Relaxed structures: amorphous Si0.5Y0.5O1.07N0.46 on 4H-SiC

The learned potential PET-MAD made the insulator by melting and quenching. DFT then relaxed each cell, the stacks only partly.

A periodic stack with two interfaces, and hydrogen caps where the channel is cut (C120H24N23O51Si141Y21), relaxed in r2SCAN:
380
Lattice="9.2284 5.328 0 -9.2284 5.328 0 0 0 45.2851" pbc="T T T"
Si -1.508 2.686 -0.001
Si 3.08 5.344 0.007
Si 6.23 5.351 0.13
Si -1.531 8.006 0.083
Si -9.198 5.32 0.359
C 3.115 1.809 0.486
C -4.599 4.404 0.517
C -3.039 1.801 0.628
C 0.026 1.784 0.637
C -1.503 4.45 0.608
C 1.54 4.441 0.566
C -7.634 4.466 0.596
C 4.647 4.475 0.646
C -3.069 7.092 0.632
C 3.071 7.11 0.622
C 0.007 7.138 0.657
C -1.498 9.768 0.752
Si -3.076 1.789 2.519
Si 3.089 1.785 2.461
Si -7.674 4.439 2.53
Si -4.613 4.429 2.46
Si -1.534 4.445 2.493
Si 1.538 4.441 2.481
Si 4.614 4.445 2.524
Si -3.076 7.094 2.514
Si 0.001 7.104 2.514
Si 3.072 7.104 2.501
Si 0.005 1.784 2.555
Si -1.531 9.762 2.604
C -1.538 0.888 3.142
C 1.538 0.888 3.142
C -6.152 3.552 3.142
C -3.076 3.552 3.142
C 0 3.552 3.142
C 3.076 3.552 3.142
C 6.152 3.552 3.142
C -4.614 6.216 3.142
C -1.538 6.216 3.142
C 1.538 6.216 3.142
C 4.614 6.216 3.142
C 0 8.88 3.142
Si -1.538 0.888 5.036
Si 1.538 0.888 5.036
Si -6.152 3.552 5.036
Si -3.076 3.552 5.036
Si 0 3.552 5.036
Si 3.076 3.552 5.036
Si 6.152 3.552 5.036
Si -4.614 6.216 5.036
Si -1.538 6.216 5.036
Si 1.538 6.216 5.036
Si 4.614 6.216 5.036
Si 0 8.88 5.036
C -3.076 1.776 5.666
C 0 1.776 5.666
C 3.076 1.776 5.666
C -7.69 4.44 5.666
C -4.614 4.44 5.666
C -1.538 4.44 5.666
C 1.538 4.44 5.666
C 4.614 4.44 5.666
C 7.69 4.44 5.666
C -3.076 7.104 5.666
C 0 7.104 5.666
C 3.076 7.104 5.666
Si -3.076 1.776 7.554
Si 0 1.776 7.554
Si 3.076 1.776 7.554
Si -7.69 4.44 7.554
Si -4.614 4.44 7.554
Si -1.538 4.44 7.554
Si 1.538 4.44 7.554
Si 4.614 4.44 7.554
Si 7.69 4.44 7.554
Si -3.076 7.104 7.554
Si 0 7.104 7.554
Si 3.076 7.104 7.554
C 0 0 8.178
C -4.614 2.664 8.178
C -1.538 2.664 8.178
C 1.538 2.664 8.178
C 4.614 2.664 8.178
C -6.152 5.328 8.178
C -3.076 5.328 8.178
C 0 5.328 8.178
C 3.076 5.328 8.178
C 6.152 5.328 8.178
C -1.538 7.992 8.178
C 1.538 7.992 8.178
Si 0 0 10.071
Si -4.614 2.664 10.071
Si -1.538 2.664 10.071
Si 1.538 2.664 10.071
Si 4.614 2.664 10.071
Si -6.152 5.328 10.071
Si -3.076 5.328 10.071
Si 0 5.328 10.071
Si 3.076 5.328 10.071
Si 6.152 5.328 10.071
Si -1.538 7.992 10.071
Si 1.538 7.992 10.071
C -3.076 1.776 10.702
C 0 1.776 10.702
C 3.076 1.776 10.702
C -7.69 4.44 10.702
C -4.614 4.44 10.702
C -1.538 4.44 10.702
C 1.538 4.44 10.702
C 4.614 4.44 10.702
C 7.69 4.44 10.702
C -3.076 7.104 10.702
C 0 7.104 10.702
C 3.076 7.104 10.702
H -3.076 1.776 11.772
H 0 1.776 11.772
H 3.076 1.776 11.772
H -7.69 4.44 11.772
H -4.614 4.44 11.772
H -1.538 4.44 11.772
H 1.538 4.44 11.772
H 4.614 4.44 11.772
H 7.69 4.44 11.772
H -3.076 7.104 11.772
H 0 7.104 11.772
H 3.076 7.104 11.772
H -3.076 1.776 15.632
H 0 1.776 15.632
H 3.076 1.776 15.632
H -7.69 4.44 15.632
H -4.614 4.44 15.632
H -1.538 4.44 15.632
H 1.538 4.44 15.632
H 4.614 4.44 15.632
H 7.69 4.44 15.632
H -3.076 7.104 15.632
H 0 7.104 15.632
H 3.076 7.104 15.632
C -3.076 1.776 16.702
C 0 1.776 16.702
C 3.076 1.776 16.702
C -7.69 4.44 16.702
C -4.614 4.44 16.702
C -1.538 4.44 16.702
C 1.538 4.44 16.702
C 4.614 4.44 16.702
C 7.69 4.44 16.702
C -3.076 7.104 16.702
C 0 7.104 16.702
C 3.076 7.104 16.702
Si 0 0 17.333
Si -4.614 2.664 17.333
Si -1.538 2.664 17.333
Si 1.538 2.664 17.333
Si 4.614 2.664 17.333
Si -6.152 5.328 17.333
Si -3.076 5.328 17.333
Si 0 5.328 17.333
Si 3.076 5.328 17.333
Si 6.152 5.328 17.333
Si -1.538 7.992 17.333
Si 1.538 7.992 17.333
C 0 0 19.227
C -4.614 2.664 19.227
C -1.538 2.664 19.227
C 1.538 2.664 19.227
C 4.614 2.664 19.227
C -6.152 5.328 19.227
C -3.076 5.328 19.227
C 0 5.328 19.227
C 3.076 5.328 19.227
C 6.152 5.328 19.227
C -1.538 7.992 19.227
C 1.538 7.992 19.227
Si -3.076 1.776 19.85
Si 0 1.776 19.85
Si 3.076 1.776 19.85
Si -7.69 4.44 19.85
Si -4.614 4.44 19.85
Si -1.538 4.44 19.85
Si 1.538 4.44 19.85
Si 4.614 4.44 19.85
Si 7.69 4.44 19.85
Si -3.076 7.104 19.85
Si 0 7.104 19.85
Si 3.076 7.104 19.85
C -3.076 1.776 21.738
C 0 1.776 21.738
C 3.076 1.776 21.738
C -7.69 4.44 21.738
C -4.614 4.44 21.738
C -1.538 4.44 21.738
C 1.538 4.44 21.738
C 4.614 4.44 21.738
C 7.69 4.44 21.738
C -3.076 7.104 21.738
C 0 7.104 21.738
C 3.076 7.104 21.738
Si -1.538 0.888 22.369
Si 1.538 0.888 22.369
Si -6.152 3.552 22.369
Si -3.076 3.552 22.369
Si 0 3.552 22.369
Si 3.076 3.552 22.369
Si 6.152 3.552 22.369
Si -4.614 6.216 22.369
Si -1.538 6.216 22.369
Si 1.538 6.216 22.369
Si 4.614 6.216 22.369
Si 0 8.88 22.369
C -1.538 0.888 24.262
C 1.538 0.888 24.262
C -6.152 3.552 24.262
C -3.076 3.552 24.262
C 0 3.552 24.262
C 3.076 3.552 24.262
C 6.152 3.552 24.262
C -4.614 6.216 24.262
C -1.538 6.216 24.262
C 1.538 6.216 24.262
C 4.614 6.216 24.262
C 0 8.88 24.262
Si -0.003 1.789 24.87
Si -4.626 4.439 24.899
Si -1.535 4.44 24.87
Si 1.544 4.441 24.939
Si 4.608 4.441 24.897
Si 7.676 4.434 24.885
Si -6.159 7.098 24.895
Si -3.067 7.103 24.877
Si -0.003 7.093 24.919
Si 3.066 7.1 24.923
Si 6.14 7.099 24.903
Si 1.541 9.754 24.885
C -0.031 1.801 26.733
C -1.557 4.427 26.723
C -3.06 7.096 26.745
C -4.651 4.446 26.8
C 4.595 4.426 26.779
C 7.649 4.429 26.788
C -6.177 7.081 26.758
C -0.026 7.064 26.819
C 3.039 7.102 26.832
C 6.103 7.092 26.809
C 1.512 9.728 26.757
C 1.542 4.438 26.882
Si 9.203 5.336 27.219
Si -3.093 5.328 27.295
Si -1.586 2.664 27.353
Si -6.201 5.322 27.449
Si 6.116 5.317 27.423
Si -4.618 7.931 27.35
Si 1.527 2.638 27.464
Si -0.039 5.277 27.496
Si 3.089 5.336 27.501
Si -1.536 7.979 27.455
Si 1.475 7.956 27.476
Si 4.559 8.02 27.471
O 0.022 0.126 28.851
O -1.762 2.836 28.997
O -2.982 5.281 28.956
N -4.501 7.918 29.031
O 1.372 7.884 29.148
O -1.446 8.079 29.094
N 1.484 2.433 29.156
N -0.243 5.102 29.204
N -6.432 5.302 29.163
N 4.449 8.013 29.196
N 3.393 5.313 29.301
N 5.954 5.303 29.262
Si 1.381 0.828 29.634
Si -1.726 4.35 29.631
Si 4.626 4.099 29.655
Si 4.768 6.53 29.872
Y 2.715 8.886 30.478
Y -1.246 9.915 30.462
Y -0.274 6.808 30.739
Y -3.721 6.65 30.78
Y 1.839 3.738 30.895
O -8.385 5.596 31.06
O 4.382 3.856 31.245
N -2.188 4.634 31.246
O -0.172 2.799 31.516
O 5.046 6.706 31.476
N -2.136 7.859 31.771
O 2.546 2.134 32.238
Si -0.945 4.037 32.276
N 0.466 8.356 32.283
N 0.383 5.181 32.353
O -4.87 5.501 32.363
Y 5.421 4.869 32.85
N 7.696 4.95 32.799
O 3.084 8.216 32.825
Y -3.831 3.464 32.888
Si -1.148 8.587 32.955
Y 0.088 1.286 33.055
Si -6.097 6.28 33.167
Si 1.652 8.888 33.363
N -7.368 5.221 33.566
N -1.701 3.37 33.659
Si 1.175 4.967 33.825
O 2.821 5.172 33.757
O 1.047 3.382 34.302
O 5.347 6.465 34.479
O -1.17 7.902 34.537
O -5.767 6.834 34.689
O -4.717 3.944 34.925
O 5.29 3.862 34.937
Y 3.266 7.083 34.983
N 1.42 8.41 35.029
N 0.62 5.697 35.289
Y 2.982 3.482 35.484
Si 0.135 7.346 35.511
Y -0.884 3.509 35.613
Si 5.408 5.337 35.702
O 0.33 1.402 35.828
Y -7.149 5.219 35.834
O 3.904 5.428 36.395
Si -4.382 4.154 36.497
N 6.796 5.255 36.585
Y -2.351 8.311 36.691
O -2.832 4.079 36.956
O 4.068 8.039 36.989
O -5.241 5.383 37.106
N -0.363 7.351 37.126
Si 0.553 1.862 37.433
N 1.638 3.198 37.45
Y 0.839 5.599 37.944
N -1.014 1.991 38.108
O -7.861 5.88 38.053
Si 7.115 5.999 38.051
O -3.964 8.12 38.126
Si 4.22 7.42 38.514
Y -5.864 7.096 38.708
N 5.628 6.533 38.823
O 2.744 6.747 38.893
O 7.657 4.792 39.05
Y -2.557 3.371 39.208
O -0.778 4.673 39.195
O -4.87 3.459 39.388
Y 5.54 4.217 39.834
Y -8.747 5.169 40.059
O 3.675 3.173 40.364
Si 2.076 7.099 40.415
O -6.675 5.947 40.552
Si -0.283 4.904 40.727
N 0.997 5.901 40.656
N 1.431 8.604 40.742
O -0.102 3.461 41.449
O -3.157 3.763 41.398
Y -5.661 4.141 41.42
O 3.425 6.995 41.421
O -1.514 5.779 41.451
O -4.212 6.079 41.503
O -2.327 8.777 41.497
O -0.045 0.906 41.962
O 5.081 5.085 41.993
Si -2.955 5.226 42.02
Y 3.284 2.02 42.068
Y -0.132 7.492 42.287
Si -0.1 2.343 42.619
Si 4.127 6.223 42.666
Si 6.209 3.921 42.873
O 1.335 2.579 43.545
O -6.082 5.377 43.495
O 4.928 2.97 43.593
O -2.959 5.293 43.641
O 0.005 5.637 43.626
O 4.635 7.52 43.59
O -1.317 2.613 43.667
O 3.139 5.373 43.651
O 1.453 8.124 43.654
O 6.506 5.231 43.833
O -1.707 8.254 43.763
Si -6.103 5.338 45.106
Si 1.536 2.678 45.219
Si -3.036 5.31 45.249
Si 0.01 5.402 45.19
Si 4.622 7.909 45.22
Si 1.529 8.002 45.238
Si 4.7 2.728 45.256

A periodic stack with two interfaces, and hydrogen caps where the channel is cut (C120H24N23O51Si141Y21), relaxed in r2SCAN:
380
Lattice="9.2284 5.328 0 -9.2284 5.328 0 0 0 45.9393" pbc="T T T"
Si 4.579 2.707 0.022
Si -6.119 5.329 0.013
Si 4.66 7.942 0.034
Si 3.061 5.347 0.058
Si -3.064 5.308 0.325
Si 0.007 10.651 0.286
C 7.669 4.429 0.527
C -3.04 1.78 0.646
C -0.004 1.791 0.558
C -7.671 4.44 0.611
C -1.523 4.412 0.572
C 1.526 4.435 0.643
C 4.628 4.463 0.634
C -6.141 7.092 0.644
C -3.084 7.115 0.561
C 0 7.099 0.608
C 3.081 7.117 0.627
C -4.607 4.417 0.655
Si -3.068 1.771 2.497
Si -0.003 1.784 2.508
Si 3.075 1.779 2.514
Si -7.686 4.437 2.53
Si -1.534 4.426 2.514
Si 1.538 4.442 2.503
Si 7.684 4.437 2.501
Si 4.615 4.452 2.504
Si -3.076 7.108 2.529
Si 0.007 7.101 2.481
Si 3.074 7.098 2.502
Si -4.613 4.432 2.557
C -1.538 0.888 3.142
C 1.538 0.888 3.142
C -6.152 3.552 3.142
C -3.076 3.552 3.142
C 0 3.552 3.142
C 3.076 3.552 3.142
C 6.152 3.552 3.142
C -4.614 6.216 3.142
C -1.538 6.216 3.142
C 1.538 6.216 3.142
C 4.614 6.216 3.142
C 0 8.88 3.142
Si -1.538 0.888 5.036
Si 1.538 0.888 5.036
Si -6.152 3.552 5.036
Si -3.076 3.552 5.036
Si 0 3.552 5.036
Si 3.076 3.552 5.036
Si 6.152 3.552 5.036
Si -4.614 6.216 5.036
Si -1.538 6.216 5.036
Si 1.538 6.216 5.036
Si 4.614 6.216 5.036
Si 0 8.88 5.036
C -3.076 1.776 5.666
C 0 1.776 5.666
C 3.076 1.776 5.666
C -7.69 4.44 5.666
C -4.614 4.44 5.666
C -1.538 4.44 5.666
C 1.538 4.44 5.666
C 4.614 4.44 5.666
C 7.69 4.44 5.666
C -3.076 7.104 5.666
C 0 7.104 5.666
C 3.076 7.104 5.666
Si -3.076 1.776 7.554
Si 0 1.776 7.554
Si 3.076 1.776 7.554
Si -7.69 4.44 7.554
Si -4.614 4.44 7.554
Si -1.538 4.44 7.554
Si 1.538 4.44 7.554
Si 4.614 4.44 7.554
Si 7.69 4.44 7.554
Si -3.076 7.104 7.554
Si 0 7.104 7.554
Si 3.076 7.104 7.554
C 0 0 8.178
C -4.614 2.664 8.178
C -1.538 2.664 8.178
C 1.538 2.664 8.178
C 4.614 2.664 8.178
C -6.152 5.328 8.178
C -3.076 5.328 8.178
C 0 5.328 8.178
C 3.076 5.328 8.178
C 6.152 5.328 8.178
C -1.538 7.992 8.178
C 1.538 7.992 8.178
Si 0 0 10.071
Si -4.614 2.664 10.071
Si -1.538 2.664 10.071
Si 1.538 2.664 10.071
Si 4.614 2.664 10.071
Si -6.152 5.328 10.071
Si -3.076 5.328 10.071
Si 0 5.328 10.071
Si 3.076 5.328 10.071
Si 6.152 5.328 10.071
Si -1.538 7.992 10.071
Si 1.538 7.992 10.071
C -3.076 1.776 10.702
C 0 1.776 10.702
C 3.076 1.776 10.702
C -7.69 4.44 10.702
C -4.614 4.44 10.702
C -1.538 4.44 10.702
C 1.538 4.44 10.702
C 4.614 4.44 10.702
C 7.69 4.44 10.702
C -3.076 7.104 10.702
C 0 7.104 10.702
C 3.076 7.104 10.702
H -3.076 1.776 11.772
H 0 1.776 11.772
H 3.076 1.776 11.772
H -7.69 4.44 11.772
H -4.614 4.44 11.772
H -1.538 4.44 11.772
H 1.538 4.44 11.772
H 4.614 4.44 11.772
H 7.69 4.44 11.772
H -3.076 7.104 11.772
H 0 7.104 11.772
H 3.076 7.104 11.772
H -3.076 1.776 15.632
H 0 1.776 15.632
H 3.076 1.776 15.632
H -7.69 4.44 15.632
H -4.614 4.44 15.632
H -1.538 4.44 15.632
H 1.538 4.44 15.632
H 4.614 4.44 15.632
H 7.69 4.44 15.632
H -3.076 7.104 15.632
H 0 7.104 15.632
H 3.076 7.104 15.632
C -3.076 1.776 16.702
C 0 1.776 16.702
C 3.076 1.776 16.702
C -7.69 4.44 16.702
C -4.614 4.44 16.702
C -1.538 4.44 16.702
C 1.538 4.44 16.702
C 4.614 4.44 16.702
C 7.69 4.44 16.702
C -3.076 7.104 16.702
C 0 7.104 16.702
C 3.076 7.104 16.702
Si 0 0 17.333
Si -4.614 2.664 17.333
Si -1.538 2.664 17.333
Si 1.538 2.664 17.333
Si 4.614 2.664 17.333
Si -6.152 5.328 17.333
Si -3.076 5.328 17.333
Si 0 5.328 17.333
Si 3.076 5.328 17.333
Si 6.152 5.328 17.333
Si -1.538 7.992 17.333
Si 1.538 7.992 17.333
C 0 0 19.227
C -4.614 2.664 19.227
C -1.538 2.664 19.227
C 1.538 2.664 19.227
C 4.614 2.664 19.227
C -6.152 5.328 19.227
C -3.076 5.328 19.227
C 0 5.328 19.227
C 3.076 5.328 19.227
C 6.152 5.328 19.227
C -1.538 7.992 19.227
C 1.538 7.992 19.227
Si -3.076 1.776 19.85
Si 0 1.776 19.85
Si 3.076 1.776 19.85
Si -7.69 4.44 19.85
Si -4.614 4.44 19.85
Si -1.538 4.44 19.85
Si 1.538 4.44 19.85
Si 4.614 4.44 19.85
Si 7.69 4.44 19.85
Si -3.076 7.104 19.85
Si 0 7.104 19.85
Si 3.076 7.104 19.85
C -3.076 1.776 21.738
C 0 1.776 21.738
C 3.076 1.776 21.738
C -7.69 4.44 21.738
C -4.614 4.44 21.738
C -1.538 4.44 21.738
C 1.538 4.44 21.738
C 4.614 4.44 21.738
C 7.69 4.44 21.738
C -3.076 7.104 21.738
C 0 7.104 21.738
C 3.076 7.104 21.738
Si -1.538 0.888 22.369
Si 1.538 0.888 22.369
Si -6.152 3.552 22.369
Si -3.076 3.552 22.369
Si 0 3.552 22.369
Si 3.076 3.552 22.369
Si 6.152 3.552 22.369
Si -4.614 6.216 22.369
Si -1.538 6.216 22.369
Si 1.538 6.216 22.369
Si 4.614 6.216 22.369
Si 0 8.88 22.369
C -1.538 0.888 24.262
C 1.538 0.888 24.262
C -6.152 3.552 24.262
C -3.076 3.552 24.262
C 0 3.552 24.262
C 3.076 3.552 24.262
C 6.152 3.552 24.262
C -4.614 6.216 24.262
C -1.538 6.216 24.262
C 1.538 6.216 24.262
C 4.614 6.216 24.262
C 0 8.88 24.262
Si -0.002 1.765 24.906
Si 3.072 1.782 24.898
Si -4.613 4.439 24.887
Si -1.54 4.438 24.878
Si 1.536 4.441 24.884
Si 4.614 4.437 24.92
Si 7.691 4.445 24.924
Si -3.073 7.106 24.91
Si -0.004 7.107 24.916
Si 3.073 7.105 24.871
Si 6.154 7.099 24.895
Si 1.532 9.766 24.882
C -1.548 4.434 26.733
C 3.064 7.109 26.724
C 1.527 9.765 26.75
C -0.008 1.749 26.784
C 3.063 1.791 26.809
C -4.619 4.448 26.779
C 4.597 4.433 26.845
C 1.528 4.454 26.756
C 7.681 4.45 26.822
C -3.073 7.106 26.814
C 6.138 7.095 26.767
C -0.017 7.118 26.852
Si -6.171 5.327 27.327
Si -1.558 2.641 27.388
Si 1.496 2.684 27.414
Si -3.063 5.311 27.387
Si -0.024 5.321 27.374
Si 3.046 5.352 27.382
Si -4.612 7.977 27.443
Si 1.549 8 27.396
Si 4.608 7.981 27.377
Si 6.14 5.341 27.477
Si -1.557 8.026 27.494
Si 0.004 10.635 27.499
O -0.075 5.126 29.016
O -6.35 5.338 29.004
O -3.054 5.255 29.038
O 2.96 5.612 29.019
N -1.49 2.736 29.091
N 1.36 2.824 29.129
O 6.164 5.351 29.095
O -4.618 7.814 29.113
N 4.523 7.905 29.083
O -1.661 8.076 29.142
N 1.786 8.105 29.152
N 0.168 10.424 29.224
Si -0.092 3.562 29.564
Si 3.135 7.123 29.632
Si -7.603 4.404 29.679
Y 2.925 1.97 30.331
Y -3.201 3.451 30.307
Y -2.985 6.963 30.438
Y 7.524 4.777 30.55
O -0.383 3.718 31.175
O -7.223 4.671 31.28
O 3.193 7.007 31.251
N -4.704 5.761 31.669
O 3.382 3.42 32.021
O -2.734 8.445 32.004
O -3.636 2.399 32.278
Si -5.977 4.851 32.356
Si -0.015 4.307 32.612
O 7.46 5.694 32.62
Si 4.056 7.26 32.59
O 1.39 5.082 32.716
O -1.265 5.282 32.99
Si 2.916 4.587 33.066
O -5.746 3.388 33.205
Y -4.808 7.271 33.494
O -0.058 3.064 33.645
N 3.906 5.889 33.576
O -6.38 5.711 33.685
Y -2.055 2.053 33.823
Y -2.034 9.276 33.946
O 0.116 9.428 33.944
O 2.856 3.68 34.466
Si -1.872 5.479 34.518
N -2.617 6.969 34.589
O -2.929 4.262 34.913
Si 0.626 9.305 35.416
Y -5.588 4.411 35.464
O 6.739 5.916 35.526
Y 0.934 3.409 35.635
O -0.621 5.311 35.634
O -4.939 6.474 35.75
O 5.418 3.498 35.765
Y 4.049 5.177 35.814
O 1.729 8.199 35.785
Si -3.522 7.237 36.026
O -7.877 5.331 36.109
O -1.066 2.6 36.184
O -0.776 8.837 36.251
Si -1.808 1.318 36.852
O 1.971 4.873 36.901
O 3.827 6.961 36.957
Y 0.731 6.664 37.128
O -4.473 4.019 37.348
Y -2.255 4.351 37.321
O -2.824 6.686 37.401
O 1.339 2.26 37.531
Si 1.078 0.664 37.645
Si -1.218 9.413 37.742
N 8.584 5.69 37.773
Si 4.754 7.825 37.924
N -2.886 1.901 37.984
O 6.514 4.12 38.321
O -0.451 5.09 38.523
O -0.479 8.299 38.684
N -7.238 5.251 38.834
Y 1.612 3.914 39.023
O 1.794 6.934 39.051
Y -2.517 7.342 39.547
N 4.389 7.757 39.647
O 3.431 2.256 39.828
N -2.692 4.443 39.789
Y 6.025 5.787 39.821
N 3.661 5.096 39.91
Si -1.038 4.781 40.13
Si 3.047 6.688 40.052
Si -6.486 5.974 40.168
Y 1.033 8.915 40.198
Si -4.034 3.778 40.594
N 0.135 3.75 40.709
Si 4.039 3.633 40.758
N 5.706 3.473 40.941
O -1.059 6.268 40.873
N -5.259 4.943 41.009
O 2.335 7.305 41.437
N -7.563 6.124 41.498
O -0.401 8.818 41.733
O 7.075 6.29 41.847
O -3.774 2.886 42.046
N 3.085 3.492 42.106
Y 0.207 2.35 42.362
Y 6.983 4.087 42.687
Y -5.745 6.582 42.704
Y 0.159 6.9 42.829
Y 3.281 8.636 43.002
Si -2.874 1.775 43.227
Si 2.985 3.749 43.704
N -1.573 2.552 44.034
N 6.065 5.592 44.111
N 1.736 2.696 44.201
O -1.569 7.895 44.214
N 1.554 8.03 44.168
O 4.408 2.866 44.31
O -5.925 5.202 44.34
O -0.051 5.315 44.27
O -4.417 2.614 44.359
O 3.034 5.23 44.353
Si -1.565 2.634 45.727
Si 6.11 5.405 45.788
Si -1.499 7.954 45.836
Si 1.534 7.974 45.817
Si 1.561 2.664 45.889
Si 0.015 5.33 45.863
